Relaxed surfaces of Zr6N (P-31m)

Miller indices refer to the conventional cell with roughly a = 5.7 Å, c = 5.2 Å. A slab's termination, or an adsorbate's site, needn't be the most stable one. Unless it was free, the lattice is the bulk crystal's, which may come from another functional.

A (0001) slab (2 N and 12 Zr atoms), relaxed in RPBE:
14
Lattice="5.7146 0 0 -2.8573 4.949 0 0 0 22.8208" pbc="T T F"
Zr 3.892 0 7.54
Zr 0.911 1.579 7.54
Zr -1.946 3.37 7.54
N 0 0 8.825
Zr 1.875 0 10.047
Zr -0.938 1.624 10.047
Zr 1.92 3.325 10.047
Zr 3.839 0 12.774
Zr 0.938 1.624 12.774
Zr -1.92 3.325 12.774
N 0 0 13.996
Zr 1.823 0 15.281
Zr -0.911 1.579 15.281
Zr 1.946 3.37 15.281

A (0001) slab with H added as an adsorbate (1 H, 6 N and 36 Zr atoms), relaxed in RPBE with the first 21 atoms held:
43
Lattice="0 9.898 0 -8.5719 4.949 0 0 0 22.8208" pbc="T T F"
Zr -1.946 3.37 6.29
Zr -4.68 4.949 6.29
Zr -7.66 6.528 6.29
Zr -1.946 6.528 6.29
Zr -4.803 8.319 6.29
Zr -7.538 9.898 6.29
Zr -1.823 9.898 6.29
Zr -4.803 11.477 6.29
Zr -7.66 13.268 6.29
N 0 0 7.575
N -2.857 4.949 7.575
N -5.715 9.898 7.575
Zr -0.938 1.624 8.797
Zr -3.795 3.325 8.797
Zr -6.697 4.949 8.797
Zr -0.982 4.949 8.797
Zr -3.795 6.573 8.797
Zr -6.652 8.274 8.797
Zr -0.938 8.274 8.797
Zr -3.839 9.898 8.797
Zr -6.652 11.522 8.797
Zr -1.915 3.321 11.511
Zr -4.72 4.945 11.511
Zr -7.633 6.579 11.511
Zr -1.902 6.575 11.526
Zr -4.784 8.258 11.526
Zr -7.596 9.896 11.511
Zr -1.885 9.912 11.526
Zr -4.787 11.513 11.511
Zr -7.637 13.236 11.511
N -0.008 0.011 12.749
N -2.844 4.951 12.749
N -5.72 9.886 12.749
Zr -0.847 1.599 14.045
Zr -3.801 3.345 13.999
Zr -6.711 4.934 13.999
Zr -1.049 4.883 14.045
Zr -3.783 6.527 14.021
Zr -0.904 8.307 14.022
Zr -6.676 8.365 14.045
Zr -3.885 9.911 14.021
Zr -6.632 11.518 13.999
H 0 3.299 15.06

A (0001) slab with H added as an adsorbate (1 H, 6 N and 36 Zr atoms), relaxed in RPBE with the first 21 atoms held:
43
Lattice="0 9.898 0 -8.5719 4.949 0 0 0 22.8208" pbc="T T F"
Zr -1.946 3.37 6.29
Zr -4.68 4.949 6.29
Zr -7.66 6.528 6.29
Zr -1.946 6.528 6.29
Zr -4.803 8.319 6.29
Zr -7.538 9.898 6.29
Zr -1.823 9.898 6.29
Zr -4.803 11.477 6.29
Zr -7.66 13.268 6.29
N 0 0 7.575
N -2.857 4.949 7.575
N -5.715 9.898 7.575
Zr -0.938 1.624 8.797
Zr -3.795 3.325 8.797
Zr -6.697 4.949 8.797
Zr -0.982 4.949 8.797
Zr -3.795 6.573 8.797
Zr -6.652 8.274 8.797
Zr -0.938 8.274 8.797
Zr -3.839 9.898 8.797
Zr -6.652 11.522 8.797
Zr -1.918 3.321 11.527
Zr -4.729 4.937 11.524
Zr -7.627 6.558 11.502
Zr -1.911 6.564 11.524
Zr -4.784 8.287 11.483
Zr -7.594 9.88 11.527
Zr -1.866 9.884 11.502
Zr -4.759 11.516 11.527
Zr -7.632 13.219 11.511
N -8.571 14.845 12.735
N -2.862 4.957 12.755
N -5.708 9.886 12.755
Zr -0.92 1.593 14.002
Zr -6.757 4.935 14.028
Zr -3.807 6.595 14.017
Zr -6.613 8.278 14.023
Zr -0.896 8.319 14.028
Zr -3.862 9.867 14.023
Zr -6.63 11.483 13.989
Zr -3.773 3.403 14.053
Zr -1.06 4.969 14.052
H -4.772 8.265 15.046

A (0001) slab with H added as an adsorbate (1 H, 6 N and 36 Zr atoms), relaxed in RPBE with the first 21 atoms held:
43
Lattice="0 9.898 0 -8.5719 4.949 0 0 0 22.8208" pbc="T T F"
Zr -1.946 3.37 6.29
Zr -4.68 4.949 6.29
Zr -7.66 6.528 6.29
Zr -1.946 6.528 6.29
Zr -4.803 8.319 6.29
Zr -7.538 9.898 6.29
Zr -1.823 9.898 6.29
Zr -4.803 11.477 6.29
Zr -7.66 13.268 6.29
N 0 0 7.575
N -2.857 4.949 7.575
N -5.715 9.898 7.575
Zr -0.938 1.624 8.797
Zr -3.795 3.325 8.797
Zr -6.697 4.949 8.797
Zr -0.982 4.949 8.797
Zr -3.795 6.573 8.797
Zr -6.652 8.274 8.797
Zr -0.938 8.274 8.797
Zr -3.839 9.898 8.797
Zr -6.652 11.522 8.797
Zr -1.919 3.323 11.518
Zr -4.735 4.949 11.518
Zr -7.636 6.57 11.496
Zr -1.919 6.575 11.518
Zr -4.776 8.273 11.528
Zr -7.591 9.898 11.529
Zr -1.872 9.898 11.496
Zr -4.776 11.523 11.528
Zr -7.636 13.226 11.496
N 0 0 12.725
N -2.858 4.949 12.743
N -5.715 9.898 12.73
Zr -0.912 1.58 14.01
Zr -3.77 3.37 14.025
Zr -6.747 4.949 14.01
Zr -1.035 4.949 14.025
Zr -3.77 6.528 14.025
Zr -0.912 8.318 14.01
Zr -6.618 8.332 14.056
Zr -3.907 9.898 14.055
Zr -6.618 11.464 14.056
H -5.715 9.898 15.264
